Relaxed crystal structures

BaCo10As6 (Pnma), relaxed in r2SCAN:
{"group": "Pnma", "cell": {"a": 16.304, "b": 6.81, "c": 8.983}, "sites": [["Ba", "4c", 0.2499, 0.25, 0.0405], ["Co", "4c", 0.0414, 0.25, 0.818], ["Co", "4c", 0.2023, 0.25, 0.6552], ["Co", "4c", 0.2972, 0.25, 0.4193], ["Co", "4c", 0.4378, 0.25, 0.2416], ["Co", "8d", 0.0653, 0.0062, 0.2836], ["Co", "8d", 0.0706, 0.059, 0.5693], ["Co", "8d", 0.0736, 0.5628, 0.0073], ["As", "4c", 0.0428, 0.25, 0.0859], ["As", "4c", 0.1577, 0.25, 0.4094], ["As", "4c", 0.3423, 0.25, 0.6678], ["As", "4c", 0.4563, 0.25, 0.9801], ["As", "8d", 0.1489, 0.0058, 0.7901]]}

CoNiGeAs (Pmn21), relaxed in r2SCAN:
{"group": "Pmn2_1", "cell": {"a": 3.48, "b": 5.198, "c": 5.902}, "sites": [["Co", "2a", 0, 0.7574, 0.2], ["Ni", "2a", 0, 0.2536, 0.2942], ["As", "2a", 0, 0.948, 0.5774], ["Ge", "2a", 0, 0.45, 0.9083]]}

CoNiAs2 (Pmma), relaxed in r2SCAN:
{"group": "Pmma", "cell": {"a": 5.005, "b": 3.574, "c": 6.176}, "sites": [["Co", "2a", 0, 0, 0], ["Ni", "2d", 0, 0.5, 0.5], ["As", "2e", 0.25, 0, 0.3287], ["As", "2f", 0.25, 0.5, 0.8391]]}

Ni3SbAs (Pnma), relaxed in r2SCAN:
{"group": "Pnma", "cell": {"a": 6.564, "b": 5.266, "c": 8.197}, "sites": [["Ni", "4c", 0.0903, 0.25, 0.153], ["Ni", "8d", 0.2382, 0.5026, 0.404], ["Sb", "4c", 0.4144, 0.25, 0.6421], ["As", "4c", 0.4392, 0.25, 0.0953]]}

Ni3SnAs (Pnma), relaxed in r2SCAN:
{"group": "Pnma", "cell": {"a": 6.541, "b": 5.285, "c": 8.088}, "sites": [["Ni", "4c", 0.0883, 0.25, 0.1456], ["Ni", "8d", 0.2323, 0.5009, 0.4015], ["Sn", "4c", 0.4133, 0.25, 0.6451], ["As", "4c", 0.4349, 0.25, 0.1004]]}

Ni3SbAs (Amm2), relaxed in r2SCAN:
{"group": "Amm2", "cell": {"a": 5.294, "b": 3.656, "c": 7.392}, "sites": [["Ni", "4c", 0.2405, 0, 0], ["Ni", "2b", 0.5, 0, 0.6974], ["Sb", "2a", 0, 0, 0.6885], ["As", "2b", 0.5, 0, 0.3865]]}
